Relaxed structures: P-4m2 InGaP2(112) [zincblende (110)] on Pm-3m TlBr(110)

1 cell of InGaP2(112) on 2 of TlBr(110), with [1-10] along [1-10]; the film is strained by −0.8% and −1.5% in the plane and +0.8% along its normal. The learned potential PET-MAD placed the film on the substrate, for up to three pairs of terminations. DFT then relaxed up to 6 Å on each side of the interface, with the rest of the substrate held and the rest of the film rigid, and the same atoms of each slab alone.

The interface (14 Br, 11 Ga, 11 In, 22 P and 14 Tl atoms), relaxed in r2SCAN+rVV10:
72
Lattice="0 5.5893 0 -7.9045 0 0 0 0 53.76" pbc="T T F"
Br -5.946 2.802 6.783
Br -1.994 2.802 6.783
Tl -3.969 5.584 6.778
Tl -0.016 5.584 6.778
Br -5.939 0.004 9.52
Br -1.987 0.004 9.52
Tl -3.958 2.798 9.529
Tl -0.005 2.798 9.529
Tl -3.952 0 12.401
Tl 0 0 12.401
Br -5.928 2.795 12.401
Br -1.976 2.795 12.401
Br -5.928 0 15.195
Br -1.976 0 15.195
Tl -3.952 2.795 15.195
Tl 0 2.795 15.195
Tl -3.952 0 17.99
Tl 0 0 17.99
Br -5.928 2.795 17.99
Br -1.976 2.795 17.99
Br -5.93 0.045 20.669
Br -1.984 0.04 20.694
Tl -3.946 2.748 20.812
Tl -0.013 2.759 20.799
Tl -7.87 5.3 23.586
Tl -4.026 5.352 23.612
Br -2.036 2.818 23.999
Br -5.916 2.772 24.247
P -7.877 0.485 26.348
P -4.116 0.292 26.451
In -2.098 1.753 26.611
Ga -5.943 1.715 26.679
P -5.915 3.307 28.404
Ga -4.026 4.71 28.494
In -0.088 4.714 28.453
P -2.151 3.295 28.584
P -3.976 0.499 30.427
In -6.045 1.915 30.515
Ga -2.077 1.895 30.518
P -0.192 0.476 30.59
P -2.018 3.281 32.444
In -4.075 4.709 32.536
Ga -0.129 4.698 32.529
P -6.141 3.291 32.62
P -0.067 0.487 34.465
Ga -6.084 1.904 34.549
P -4.19 0.496 34.641
In -2.125 1.914 34.556
P -6.022 3.281 36.485
Ga -4.133 4.698 36.57
In -0.175 4.709 36.577
P -2.24 3.291 36.661
P -4.071 0.487 38.506
In -6.129 1.914 38.597
Ga -2.183 1.904 38.59
P -0.29 0.496 38.682
P -2.121 3.281 40.526
In -4.179 4.709 40.618
Ga -0.233 4.698 40.611
P -6.244 3.291 40.702
P -0.166 0.445 42.573
Ga -6.191 1.881 42.603
In -2.207 1.899 42.608
P -4.281 0.485 42.733
P -6.117 3.295 44.53
P -2.336 3.279 44.725
Ga -4.224 4.692 44.693
In -0.275 4.715 44.77
Ga -2.301 1.497 46.23
In -6.171 1.542 46.288
P -4.134 0.212 46.806
P -0.39 0.439 46.975

The strained slab of P-4m2 InGaP2(112) [zincblende (110)] alone (11 Ga, 11 In and 22 P atoms), relaxed in r2SCAN+rVV10:
44
Lattice="0 5.5893 0 -7.9045 0 0 0 0 34.56" pbc="T T F"
P -7.87 0.443 6.868
P -4.154 0.208 7.042
In -2.103 1.53 7.541
Ga -5.973 1.506 7.642
P -5.93 3.291 9.136
In -0.094 4.722 9.064
Ga -4.037 4.706 9.153
P -2.154 3.293 9.307
P -3.98 0.487 11.122
In -6.059 1.896 11.248
Ga -2.076 1.889 11.24
P -0.202 0.447 11.268
P -2.023 3.282 13.152
In -4.081 4.71 13.244
Ga -0.135 4.699 13.237
P -6.146 3.292 13.328
P -0.073 0.487 15.173
P -4.196 0.497 15.348
Ga -6.089 1.904 15.257
In -2.13 1.915 15.264
P -6.027 3.282 17.193
Ga -4.138 4.699 17.278
In -0.18 4.71 17.285
P -2.245 3.292 17.369
P -4.077 0.487 19.213
In -6.134 1.915 19.305
Ga -2.188 1.904 19.298
P -0.295 0.497 19.389
P -2.126 3.282 21.234
In -4.184 4.71 21.326
Ga -0.238 4.699 21.319
P -6.249 3.292 21.41
P -0.172 0.446 23.281
Ga -6.196 1.881 23.311
In -2.212 1.9 23.315
P -4.287 0.485 23.441
P -6.122 3.295 25.237
P -2.341 3.279 25.433
Ga -4.229 4.693 25.401
In -0.28 4.716 25.478
Ga -2.306 1.497 26.938
In -6.177 1.542 26.996
P -4.139 0.212 27.514
P -0.395 0.439 27.683
